Relaxed structures from a DFT study of one N2 molecule in hydrogenated amorphous silicon carbonitride (SiCN:H) with 39% H (modelled as Si36N22C28H54)

They can include metastable forms, forms that only their symmetry keeps from distorting, and reference structures, such as a clean host or a free molecule. Many lattices were held, and may come from another functional. Learned potentials proposed many of the starting structures, and made any amorphous part.

A cell of the film with one added N2 (28 C, 54 H, 24 N and 36 Si atoms), relaxed in r2SCAN+rVV10:
142
Lattice="11.2074 -0.1609 0 -0.1613 11.5685 -0.4409 -0.002 -0.445 11.0987" pbc="T T T"
C 0.982 8.017 -0.2
C 5.534 8.33 -0.248
Si 3.723 2.128 -0.012
H 0.115 8.604 0.139
N 3.323 3.811 0.232
N 8.115 6.799 0.195
N 6.535 10.939 0.246
C 5.614 2.369 0.358
Si 4.632 6.845 0.415
N 0.094 4.975 0.51
Si 7.426 5.248 0.558
H 6.27 0.282 0.743
N 5.679 5.449 0.713
H 1.498 7.587 0.651
H 10.064 10.607 0.702
N 9.056 10.542 0.817
Si 2.861 11.02 0.85
H 8.539 7.282 0.984
Si 5.794 9.63 1.012
Si 4.857 3.976 1.088
N 3.185 1.185 1.337
H 5.883 1.79 1.251
H 0.636 11.242 1.425
H 2.989 8.076 1.739
N 4.291 10.223 1.67
H 0.349 2.201 1.925
C 3.651 7.233 1.933
N 7.058 9.081 2.043
C 1.423 10.721 1.979
H 1.137 9.665 2.073
C 8.055 4.647 2.214
H 3.038 6.356 2.17
H 9.149 4.593 2.265
H 7.67 3.638 2.42
Si 8.561 9.856 2.367
H 0.448 4.717 2.594
H 6.896 8.231 2.58
H 10.45 10.968 2.617
H 9.517 8.754 2.682
C 4.252 3.613 2.788
H 4.25 7.49 2.805
Si 3.479 1.914 2.946
H 3.519 4.394 3.026
H 7.704 5.299 3.024
H 5.753 1.239 3.323
Si 4.477 10.716 3.341
Si 0.458 2.512 3.379
N 0.483 4.226 3.48
H 5.026 3.654 3.555
C 4.803 0.955 3.796
H 1.28 7.194 3.778
H 5.791 7.435 3.857
N 8.489 10.823 3.918
H 9.415 2.117 4.022
C 2 1.73 4.11
Si 1.767 -0.187 4.174
H 3.872 6.094 4.156
N 10.302 1.669 4.255
N 5.827 10.07 4.3
N 2.991 10.507 4.256
Si 10.235 -0.062 4.362
H 7.194 1.899 4.684
C 1.347 6.811 4.808
N 0.245 11.117 4.841
H 5.181 4.697 4.934
Si 0.56 5.103 4.958
H 9.43 5.729 5.019
Si 5.751 8.447 4.951
Si 7.136 11.066 5.02
Si 3.168 6.777 5.24
H 8.204 8.191 5.306
H 0.788 7.519 5.435
Si 5.024 1.271 5.612
C 6.883 1.352 5.584
C 10.064 5.132 5.687
H 9.6 4.146 5.799
C 4.053 8.367 5.781
Si 2.244 2.527 5.858
C 7.338 7.942 5.936
Si 3.426 10.164 5.888
N 1.574 4.141 5.981
H 7.337 4.556 6.044
H 7.282 6.849 6.03
C 4.058 2.644 6.441
Si 4.911 4.376 6.353
H 9.554 1.9 6.572
N 4.705 -0.098 6.716
H 10.065 5.617 6.67
H 0.208 2.153 6.897
C 6.741 4.146 6.871
C 3.704 5.797 6.852
C 7.317 10.646 6.913
Si 0.764 -0.141 6.991
C 1.161 1.659 7.135
Si 7.258 2.339 7.12
C 2.09 10.416 7.159
H 1.651 9.426 7.313
Si 2.095 5.003 7.397
Si 4.212 7.498 7.407
H 10.162 9.71 7.441
C 9.007 1.866 7.521
Si 7.209 8.854 7.564
C 10.357 10.774 7.648
H 1.125 6.107 7.663
H 7.007 4.734 7.757
Si 5.879 -0.178 8.009
N 5.693 8.12 8.04
Si 8.859 0.116 8.225
Si 4.48 2.277 8.272
H 9.544 2.474 8.26
C 6.174 1.59 8.455
H 0.726 8.807 8.728
H 10.799 10.78 8.66
Si 1.619 2.241 8.823
N 2.075 3.937 8.778
N 3.285 8.118 8.787
Si 2.991 11.025 8.765
N 4.687 3.854 8.957
C 4.801 10.583 8.979
H 6.956 6.222 9.163
H 9.142 8.57 9.238
C 3.171 1.314 9.345
H 5.608 4.092 9.31
C 8.066 8.801 9.328
H 8.028 4.04 9.383
Si 4.827 8.775 9.375
H 3.281 6.61 9.66
Si 1.857 8.637 9.666
H 0.504 2.025 9.79
Si 3.33 4.314 9.909
C 8.385 0.44 10.061
Si 6.986 1.852 10.132
Si 7.222 7.306 10.145
H 5.181 -0.364 10.29
C 7.896 3.519 10.34
H 0.579 6.751 10.299
N 2.405 10.187 10.28
N 3.439 5.905 10.385
H 9.291 0.91 10.487
Si 8.023 10.37 10.527
H 8.922 3.24 10.618
N 10.955 4.355 10.551

A cell of the film with one added N2 (28 C, 54 H, 24 N and 36 Si atoms), relaxed in r2SCAN+rVV10:
142
Lattice="11.2074 -0.1609 0 -0.1613 11.5685 -0.4409 -0.002 -0.445 11.0987" pbc="T T T"
C 5.53 8.333 -0.233
C 1.02 7.971 -0.146
Si 3.7 2.126 -0.004
H 0.08 8.488 0.103
N 3.303 3.812 0.236
N 8.095 6.799 0.233
N 6.524 10.945 0.261
C 5.593 2.366 0.369
Si 4.635 6.843 0.427
Si 7.417 5.241 0.582
N 5.672 5.44 0.725
H 10.056 10.616 0.718
H 6.255 0.286 0.757
H 1.547 7.72 0.768
N 9.049 10.555 0.836
Si 2.847 11.008 0.862
H 8.523 7.279 1.02
Si 5.788 9.633 1.026
Si 4.838 3.974 1.093
N 3.172 1.173 1.344
H 5.857 1.79 1.265
H 0.625 11.221 1.441
N 4.283 10.219 1.685
H 3.031 8.085 1.803
H 0.351 2.134 1.915
C 3.683 7.228 1.961
C 1.414 10.705 1.995
N 7.054 9.091 2.059
H 1.131 9.649 2.091
C 8.05 4.624 2.228
H 3.07 6.355 2.206
H 9.145 4.577 2.269
H 7.673 3.608 2.419
Si 8.555 9.871 2.385
H 0.587 4.678 2.5
H 6.895 8.242 2.597
H 10.446 11.003 2.627
H 9.514 8.774 2.704
C 4.235 3.606 2.793
H 4.314 7.465 2.816
Si 3.476 1.902 2.953
H 3.497 4.381 3.035
H 7.697 5.261 3.048
H 5.754 1.232 3.339
Si 0.472 2.49 3.356
N 0.551 4.208 3.398
Si 4.472 10.713 3.356
H 5.011 3.651 3.557
H 1.38 7.187 3.7
Si 1.599 11.372 3.746
C 4.801 0.951 3.808
H 5.819 7.442 3.881
N 8.484 10.846 3.932
H 9.426 2.151 4.029
C 1.999 1.716 4.116
H 3.963 6.097 4.168
N 10.31 1.699 4.263
N 5.828 10.077 4.316
N 2.986 10.5 4.272
Si 10.23 -0.037 4.374
H 9.467 5.595 4.639
H 7.185 1.907 4.706
C 1.413 6.804 4.73
H 5.2 4.66 4.939
Si 0.603 5.111 4.87
N 0.235 11.125 4.854
Si 5.766 8.456 4.972
Si 7.132 11.076 5.039
Si 3.216 6.774 5.225
H 0.838 7.516 5.338
H 8.219 8.206 5.335
C 10.068 5.209 5.472
Si 5.014 1.27 5.626
C 6.872 1.358 5.604
H 9.618 4.266 5.804
C 4.065 8.37 5.794
Si 2.231 2.527 5.859
Si 3.42 10.16 5.904
N 1.562 4.149 5.955
H 7.301 6.856 6.045
C 7.351 7.951 5.96
H 7.344 4.557 6.072
H 9.995 5.931 6.289
Si 4.917 4.364 6.36
C 4.046 2.642 6.453
H 9.538 1.899 6.584
N 4.695 -0.099 6.732
C 3.72 5.792 6.841
H 0.192 2.157 6.892
C 6.741 4.146 6.894
C 7.307 10.649 6.933
Si 0.754 -0.135 7.004
C 1.146 1.671 7.142
Si 7.249 2.338 7.143
C 2.076 10.411 7.17
H 1.63 9.424 7.326
Si 2.099 5.015 7.369
Si 4.216 7.492 7.416
C 8.997 1.862 7.537
H 10.161 9.712 7.466
H 1.163 6.15 7.6
Si 7.208 8.857 7.588
C 10.35 10.778 7.667
H 6.99 4.74 7.781
Si 5.866 -0.177 8.028
N 5.692 8.119 8.057
Si 8.85 0.116 8.244
Si 4.462 2.273 8.286
H 9.539 2.464 8.274
C 6.16 1.591 8.476
H 0.714 8.748 8.744
H 10.796 10.791 8.678
Si 1.591 2.268 8.831
N 2.056 3.966 8.768
N 9.898 5.922 8.757
N 3.282 8.107 8.795
Si 2.967 11.019 8.78
N 10.231 4.867 8.877
N 4.666 3.853 8.965
C 4.78 10.583 8.994
H 6.959 6.229 9.186
H 5.584 4.084 9.332
H 9.135 8.578 9.259
C 3.14 1.316 9.356
H 7.893 4.046 9.391
Si 4.818 8.773 9.387
C 8.061 8.809 9.354
H 3.292 6.61 9.67
Si 1.848 8.602 9.683
H 0.473 2.086 9.801
Si 3.308 4.321 9.914
C 8.376 0.444 10.079
Si 6.977 1.849 10.155
Si 7.219 7.311 10.171
H 5.162 -0.367 10.308
N 2.382 10.165 10.292
C 7.879 3.523 10.354
N 3.444 5.907 10.397
H 9.281 0.916 10.506
H 8.943 3.306 10.545
H 0.751 6.585 10.463
Si 8.014 10.377 10.546

A cell of the film with one added N2 (28 C, 54 H, 24 N and 36 Si atoms), relaxed in r2SCAN+rVV10:
142
Lattice="11.2074 -0.1609 0 -0.1613 11.5685 -0.4409 -0.002 -0.445 11.0987" pbc="T T T"
C 5.534 8.323 -0.261
C 0.99 7.936 -0.203
Si 3.705 2.117 -0.016
N 8.12 6.808 0.138
H 0.077 8.477 0.087
N 3.313 3.804 0.231
C 5.598 2.351 0.345
N 6.565 10.924 0.259
Si 4.638 6.835 0.405
Si 7.44 5.278 0.588
H 6.266 0.252 0.696
N 5.684 5.437 0.702
H 1.514 7.602 0.686
H 10.082 10.44 0.667
N 9.073 10.462 0.793
Si 2.855 10.997 0.845
H 8.548 7.314 0.91
Si 5.801 9.615 1.007
Si 4.856 3.964 1.077
H 5.846 1.763 1.237
N 3.173 1.164 1.33
H 0.624 11.168 1.42
N 8.842 2.097 1.66
H 3.008 8.07 1.746
N 4.298 10.213 1.662
C 3.667 7.222 1.929
H 0.299 2.115 1.985
N 7.056 9.055 2.048
C 1.426 10.677 1.977
H 1.171 9.614 2.084
H 3.054 6.346 2.166
N 8.03 1.739 2.332
C 8.053 4.967 2.33
H 9.11 4.69 2.401
Si 8.556 9.835 2.36
H 0.513 4.687 2.556
H 6.878 8.219 2.601
H 10.463 11.171 2.582
H 9.542 8.767 2.699
C 4.247 3.597 2.777
H 4.273 7.472 2.797
Si 3.475 1.896 2.94
H 7.466 4.21 2.863
H 7.914 5.907 2.883
H 3.517 4.38 3.018
H 5.75 1.229 3.324
Si 4.477 10.707 3.334
Si 0.45 2.493 3.414
H 5.018 3.633 3.548
N 0.471 4.214 3.452
H 1.3 7.179 3.747
Si 1.6 11.356 3.725
C 4.8 0.945 3.793
H 5.789 7.429 3.85
N 8.498 10.832 3.898
C 2.001 1.709 4.111
H 3.888 6.08 4.149
H 9.465 2.23 4.305
N 5.829 10.065 4.293
N 2.991 10.491 4.251
Si 10.237 -0.022 4.379
N 10.338 1.717 4.404
H 7.178 1.9 4.687
C 1.357 6.797 4.778
N 0.241 11.091 4.833
H 5.178 4.67 4.931
Si 0.564 5.096 4.934
Si 5.75 8.441 4.943
H 9.425 5.702 4.985
Si 7.138 11.065 5.007
Si 3.175 6.763 5.227
H 8.203 8.183 5.294
H 0.796 7.509 5.399
Si 5.018 1.259 5.61
C 6.878 1.346 5.585
C 10.072 5.137 5.669
H 9.614 4.157 5.836
C 4.052 8.355 5.771
Si 2.24 2.509 5.857
C 7.336 7.934 5.923
Si 3.423 10.151 5.884
N 1.572 4.128 5.963
H 7.28 6.84 6.017
H 7.332 4.55 6.051
C 4.052 2.629 6.444
Si 4.905 4.359 6.352
H 9.562 1.914 6.602
H 10.084 5.664 6.63
N 4.698 -0.11 6.717
C 3.7 5.784 6.842
H 0.202 2.135 6.881
C 6.734 4.136 6.875
C 7.31 10.639 6.897
Si 0.76 -0.157 6.984
C 1.153 1.646 7.134
Si 7.25 2.33 7.124
C 2.083 10.397 7.155
H 1.643 9.408 7.308
Si 2.086 4.993 7.383
Si 4.21 7.485 7.397
H 10.155 9.695 7.427
C 8.997 1.861 7.538
Si 7.205 8.85 7.546
H 1.12 6.103 7.632
C 10.349 10.758 7.635
H 6.997 4.721 7.763
Si 5.874 -0.185 8.008
N 5.687 8.121 8.028
Si 8.851 0.1 8.213
Si 4.468 2.26 8.275
H 9.517 2.459 8.296
C 6.17 1.584 8.463
H 10.788 10.765 8.649
H 0.715 8.765 8.726
Si 1.595 2.239 8.825
N 2.049 3.939 8.775
N 3.281 8.102 8.777
Si 2.974 11.005 8.765
N 4.664 3.841 8.953
C 4.792 10.577 8.981
H 6.925 6.211 9.125
H 9.137 8.54 9.206
C 3.148 1.3 9.345
H 5.582 4.082 9.314
C 8.065 8.785 9.296
H 7.953 4.07 9.444
Si 4.817 8.768 9.367
H 3.295 6.596 9.647
Si 1.845 8.592 9.664
H 0.478 2.042 9.795
Si 3.308 4.305 9.906
C 8.386 0.412 10.047
Si 6.996 1.842 10.142
Si 7.208 7.296 10.1
H 5.165 -0.367 10.292
H 0.665 6.598 10.347
N 2.391 10.15 10.278
H 9.302 0.88 10.448
C 7.918 3.514 10.394
N 3.448 5.896 10.376
Si 8.037 10.336 10.51
H 8.979 3.291 10.591

A cell of the film with one added N2 (28 C, 54 H, 24 N and 36 Si atoms), relaxed in r2SCAN+rVV10:
142
Lattice="11.2074 -0.1609 0 -0.1613 11.5685 -0.4409 -0.002 -0.445 11.0987" pbc="T T T"
C 1.016 7.997 -0.22
C 5.524 8.338 -0.247
Si 3.71 2.13 -0.007
H 0.11 8.545 0.077
N 3.298 3.814 0.244
N 8.069 6.811 0.229
N 6.522 10.947 0.234
C 5.603 2.383 0.36
Si 4.621 6.853 0.419
Si 7.401 5.245 0.572
N 5.655 5.452 0.72
H 1.553 7.674 0.665
H 10.053 10.654 0.713
H 6.272 0.295 0.761
N 9.046 10.582 0.825
Si 2.854 11.011 0.851
H 8.391 7.327 1.044
Si 5.791 9.639 1.01
Si 4.835 3.982 1.094
N 3.182 1.176 1.34
H 5.874 1.806 1.254
N 10.65 5.937 1.338
H 0.628 11.205 1.433
N 4.29 10.223 1.676
H 2.997 8.088 1.782
H 0.353 2.125 1.938
C 3.657 7.239 1.948
N 7.059 9.104 2.046
C 1.423 10.697 1.985
H 1.149 9.638 2.08
H 9.005 4.234 2.245
C 7.963 4.568 2.228
H 3.046 6.36 2.187
N 10.568 6.581 2.242
Si 8.554 9.896 2.372
H 7.338 3.699 2.481
H 0.822 4.621 2.566
H 6.885 8.281 2.618
H 10.454 11.037 2.618
H 9.522 8.821 2.695
C 4.233 3.608 2.794
H 4.273 7.48 2.812
Si 3.479 1.9 2.952
H 3.498 4.384 3.038
H 7.822 5.303 3.031
H 5.759 1.236 3.331
Si 4.48 10.714 3.347
Si 0.472 2.479 3.38
N 0.527 4.195 3.436
H 5.006 3.653 3.562
Si 1.606 11.363 3.739
C 4.808 0.953 3.802
H 1.329 7.205 3.772
H 5.815 7.446 3.863
N 8.487 10.86 3.924
C 2.007 1.704 4.121
H 9.43 2.154 4.052
H 3.915 6.094 4.164
N 10.313 1.702 4.293
N 5.835 10.077 4.308
N 2.995 10.495 4.261
Si 10.235 -0.034 4.377
H 7.192 1.911 4.696
C 1.383 6.794 4.789
N 0.241 11.117 4.849
H 5.186 4.678 4.937
Si 0.592 5.086 4.914
H 9.466 5.725 4.926
Si 5.765 8.454 4.961
Si 7.137 11.082 5.032
Si 3.195 6.771 5.242
H 8.219 8.206 5.317
H 0.808 7.486 5.421
Si 5.022 1.275 5.62
C 6.879 1.364 5.596
C 10.077 5.109 5.597
H 9.603 4.125 5.683
C 4.067 8.367 5.785
Si 2.243 2.52 5.865
C 7.352 7.954 5.946
Si 3.432 10.162 5.894
N 1.583 4.138 5.975
H 7.301 6.86 6.038
H 7.336 4.568 6.062
Si 4.91 4.371 6.358
C 4.055 2.643 6.452
H 9.548 1.918 6.58
H 10.063 5.576 6.588
N 4.706 -0.096 6.722
H 0.202 2.155 6.893
C 6.736 4.154 6.885
C 3.712 5.795 6.855
C 7.318 10.658 6.924
Si 0.762 -0.137 6.998
C 1.153 1.665 7.144
Si 7.253 2.349 7.132
C 2.09 10.419 7.159
H 1.649 9.43 7.31
Si 2.092 5.008 7.392
Si 4.224 7.496 7.409
C 9.004 1.878 7.53
H 10.158 9.718 7.458
H 1.126 6.118 7.635
Si 7.216 8.864 7.574
C 10.355 10.782 7.659
H 6.991 4.743 7.772
Si 5.877 -0.168 8.019
N 5.701 8.127 8.046
Si 8.859 0.129 8.234
Si 4.47 2.28 8.284
H 9.539 2.487 8.269
C 6.169 1.601 8.468
H 0.723 8.799 8.708
H 10.799 10.793 8.671
Si 1.597 2.258 8.835
N 2.049 3.956 8.784
N 3.29 8.12 8.776
Si 2.982 11.031 8.768
N 4.663 3.856 8.973
C 4.791 10.592 8.982
H 6.97 6.23 9.159
H 5.582 4.102 9.326
H 9.14 8.574 9.258
C 8.065 8.809 9.342
C 3.153 1.321 9.352
H 7.966 4.075 9.38
Si 4.822 8.784 9.374
Si 1.856 8.631 9.644
H 3.273 6.613 9.662
H 0.482 2.057 9.805
Si 3.302 4.321 9.921
C 8.384 0.455 10.068
Si 6.991 1.869 10.142
Si 7.207 7.311 10.149
H 5.174 -0.36 10.297
C 7.902 3.545 10.339
H 0.682 6.651 10.35
N 2.396 10.179 10.277
N 3.431 5.913 10.39
H 9.291 0.92 10.497
Si 8.017 10.386 10.53
H 8.956 3.325 10.581

A cell of the film with one added N2 (28 C, 54 H, 24 N and 36 Si atoms), relaxed in r2SCAN+rVV10:
142
Lattice="11.2074 -0.1609 0 -0.1613 11.5685 -0.4409 -0.002 -0.445 11.0987" pbc="T T T"
C 5.529 8.365 -0.303
C 1.031 7.999 -0.206
Si 3.699 2.157 -0.073
H 0.078 8.496 0.028
N 3.302 3.844 0.167
N 8.095 6.833 0.164
N 6.523 10.976 0.195
C 5.592 2.397 0.299
Si 4.636 6.873 0.357
Si 7.418 5.273 0.511
H 10.054 10.635 0.647
H 6.256 0.318 0.695
N 5.673 5.47 0.655
H 1.558 7.776 0.716
N 9.046 10.582 0.766
Si 2.845 11.039 0.793
Si 4.838 4.004 1.024
H 8.513 7.314 0.956
Si 5.786 9.664 0.958
H 5.857 1.821 1.196
N 3.17 1.204 1.275
H 0.622 11.248 1.371
N 4.28 10.249 1.617
H 3.044 8.118 1.747
H 0.337 2.17 1.853
C 3.688 7.252 1.894
C 1.412 10.735 1.926
N 7.051 9.12 1.992
H 1.132 9.678 2.023
H 3.066 6.383 2.131
H 9.15 4.612 2.195
C 8.055 4.658 2.157
Si 8.551 9.902 2.315
H 7.68 3.642 2.35
H 0.537 4.719 2.442
H 6.889 8.274 2.533
H 9.514 8.808 2.636
H 10.446 11.055 2.554
C 4.234 3.637 2.723
H 4.324 7.472 2.748
Si 3.473 1.934 2.884
H 3.498 4.412 2.967
H 7.704 5.296 2.977
H 5.75 1.262 3.27
Si 0.465 2.525 3.292
N 0.541 4.244 3.338
Si 4.469 10.743 3.287
H 5.011 3.68 3.488
H 1.365 7.222 3.644
C 4.797 0.982 3.739
H 5.816 7.471 3.814
N 8.482 10.878 3.861
C 1.995 1.748 4.046
H 9.424 2.195 3.982
Si 1.756 -0.165 4.117
H 3.946 6.125 4.1
N 10.307 1.736 4.208
N 5.825 10.107 4.247
N 2.982 10.532 4.203
Si 10.226 0 4.307
H 7.182 1.936 4.636
H 9.458 5.648 4.623
C 1.401 6.837 4.673
Si 0.596 5.142 4.812
N 0.231 11.157 4.786
H 5.193 4.692 4.868
Si 5.763 8.486 4.904
Si 7.13 11.106 4.969
Si 3.207 6.806 5.16
H 0.829 7.548 5.284
H 8.216 8.234 5.265
C 10.067 5.229 5.435
C 6.87 1.388 5.535
Si 5.012 1.3 5.557
H 9.616 4.277 5.737
C 4.061 8.401 5.725
Si 2.23 2.557 5.789
Si 3.417 10.191 5.835
N 1.566 4.178 5.884
C 7.348 7.981 5.891
H 7.34 4.585 5.997
H 7.295 6.886 5.977
Si 4.913 4.395 6.29
H 10.005 5.921 6.278
C 4.044 2.672 6.384
H 9.538 1.935 6.518
N 4.692 -0.068 6.663
H 0.191 2.189 6.824
C 6.738 4.176 6.821
C 3.718 5.823 6.774
Si 0.752 -0.103 6.936
C 7.306 10.68 6.864
C 1.144 1.702 7.074
Si 7.246 2.369 7.073
C 2.073 10.442 7.103
Si 2.099 5.044 7.3
Si 4.214 7.524 7.347
H 1.627 9.455 7.259
H 10.158 9.744 7.396
C 8.995 1.895 7.47
H 1.16 6.176 7.527
Si 7.207 8.888 7.519
C 10.348 10.809 7.598
H 6.99 4.771 7.706
Si 5.864 -0.146 7.958
N 5.691 8.15 7.987
Si 8.848 0.148 8.175
Si 4.46 2.303 8.216
H 9.534 2.498 8.209
C 6.158 1.621 8.407
H 10.793 10.821 8.61
N 2.057 3.996 8.699
N 9.933 5.978 8.735
N 3.281 8.139 8.726
H 0.712 8.773 8.68
Si 2.965 11.05 8.712
Si 1.59 2.299 8.762
N 4.667 3.883 8.895
N 10.274 4.936 8.926
C 4.779 10.614 8.926
H 6.961 6.26 9.117
H 9.132 8.613 9.191
C 3.138 1.347 9.287
H 5.585 4.114 9.26
H 7.9 4.075 9.32
Si 4.817 8.804 9.318
C 8.058 8.842 9.285
H 3.296 6.641 9.598
Si 1.849 8.631 9.617
H 0.472 2.117 9.732
Si 3.31 4.351 9.844
C 8.374 0.475 10.011
Si 6.976 1.88 10.085
Si 7.218 7.343 10.101
H 5.162 -0.336 10.239
N 2.38 10.195 10.223
C 7.88 3.554 10.284
N 3.447 5.938 10.325
H 9.278 0.947 10.437
H 0.791 6.597 10.419
H 8.942 3.332 10.479
Si 8.011 10.408 10.477

A cell of the film with one added N2 (28 C, 54 H, 24 N and 36 Si atoms), relaxed in r2SCAN+rVV10:
142
Lattice="11.5256 -0.1591 -0.205 -0.1579 11.5632 0.3042 -0.2046 0.3051 11.4798" pbc="T T T"
H 8.455 5.056 0.134
C 0.556 6.864 0.221
H 10.51 8.964 0.236
H -0.036 3.516 0.292
C 5.88 3.793 0.267
C 5.534 7.553 0.348
Si 0.422 8.747 0.308
Si 5.95 1.942 0.366
H 8.158 1.116 0.504
H 4.871 4.138 0.528
H 1.542 6.589 0.614
H 5.326 6.532 0.702
Si 10.786 5.575 0.773
H 6.577 4.267 0.969
C 11.444 3.83 1.077
N 2.233 2.067 1.53
H 10.638 3.304 1.615
N 5.706 10.333 1.571
N 1.253 9.404 1.712
Si 2.953 9.659 1.696
H 2.556 4.605 1.756
Si 5.62 8.61 1.932
N 5.635 1.449 1.973
H 9.014 6.156 2.021
H 7.872 8.385 2.062
Si 1.528 3.597 2.151
N 10.02 6.207 2.192
H 9.989 9.053 2.196
H 3.607 7.343 2.29
H 5.001 2.154 2.352
N 3.356 11.143 2.569
H 1.48 6.322 2.655
C 3.896 8.329 2.703
N 7.115 8.333 2.746
Si 5.091 11.394 2.744
H 0.034 0.485 2.843
Si 2.491 0.864 2.802
H 7.583 5.345 2.803
H 4.659 4.794 3.064
C 10.479 8.913 3.167
H 6.714 2.74 3.274
Si 0.645 9.72 3.32
H 8.299 0.943 3.406
H 9.056 3.488 3.642
Si 10.289 7.111 3.639
C 0.738 11.591 3.658
H 9.926 9.54 3.862
Si 1.5 5.816 4.048
N 3.341 1.738 4.086
C 1.228 3.924 4.088
Si 7.91 5.506 4.248
C 6.264 2.864 4.258
H 0.733 0.186 4.431
Si 5.264 4.419 4.373
Si 3.141 8.198 4.444
Si 7.615 8.538 4.38
Si 7.643 0.13 4.467
N 1.483 8.756 4.504
C 5.663 11.309 4.467
Si 5.024 1.437 4.627
C 9.053 3.957 4.644
C 8.741 7.099 4.658
N 2.883 6.479 4.853
N 8.218 10.131 4.865
Si 11.003 4.379 4.962
N 6.336 5.636 4.981
C -0.006 6.404 4.971
Si 2.561 2.98 5.148
N 6.216 8.383 5.33
H 9.058 10.132 5.437
Si 7.673 2.876 5.535
C 4.031 4.062 5.687
H 9.061 7 5.702
Si 5.425 9.876 5.71
N 7.777 1.132 5.944
Si 0.734 7.938 5.887
C 3.761 9.206 5.902
H 2.996 9.975 5.978
H 9.967 8.772 6.091
Si 6.049 6.881 6.152
H 11.327 3.849 6.305
Si 3.371 5.624 6.319
H 2.35 11.401 6.292
C 4.883 1.388 6.409
C 10.966 8.86 6.506
H -0.23 10.066 6.666
Si 3.184 0.746 6.94
H 0.995 1.928 6.895
C 2.045 2.252 6.881
Si 6.456 0.696 7.046
Si 5.056 3.161 6.97
N 4.538 6.711 6.97
C 6.893 3.644 7.065
H 7.03 4.723 7.093
H 7.123 6.81 7.181
N 1.88 7.787 7.246
Si 3.597 8.122 7.395
C 6.077 10.444 7.354
N 2.326 5.037 7.59
H 10.887 8.602 7.566
H 6.972 9.865 7.62
N 9.753 5.568 7.718
H 7.295 3.247 7.999
H 1.365 7.633 8.11
H 1.885 5.722 8.189
N 10.639 6.04 8.198
Si 2.551 3.452 8.286
N 4.244 3.094 8.505
N 6.345 1.307 8.683
Si 4.921 10.289 8.795
H 8.968 11.117 8.829
N 4.161 8.714 8.936
C 3.46 11.548 8.875
Si 4.642 1.532 9.162
H 9.585 1.105 9.252
C 9.045 0.167 9.43
H 0.989 8.895 9.453
H -0.138 10.236 9.612
Si 7.275 0.497 9.889
C 1.994 3.431 10.116
C 0.738 9.76 10.072
H 0.897 3.424 10.2
Si 2.204 10.914 10.225
H 9.322 4.938 10.295
C 6.013 10.569 10.297
H 2.32 4.43 10.459
H 9.389 11.188 10.546
H 8.886 6.635 10.567
H 0.381 6.894 10.635
N 1.649 0.688 10.739
H 5.897 4.449 10.733
H 2.909 7.264 10.669
Si 3.906 8.365 10.655
H 6.472 9.659 10.687
H 0.646 0.663 10.891
C 4.373 1.389 10.968
C 9.14 5.691 11.066
N 7.22 1.522 11.286
Si 2.543 2.027 11.322
H 6.3 7.785 11.321
C 3.29 9.969 11.4
Si 4.758 11.081 11.545
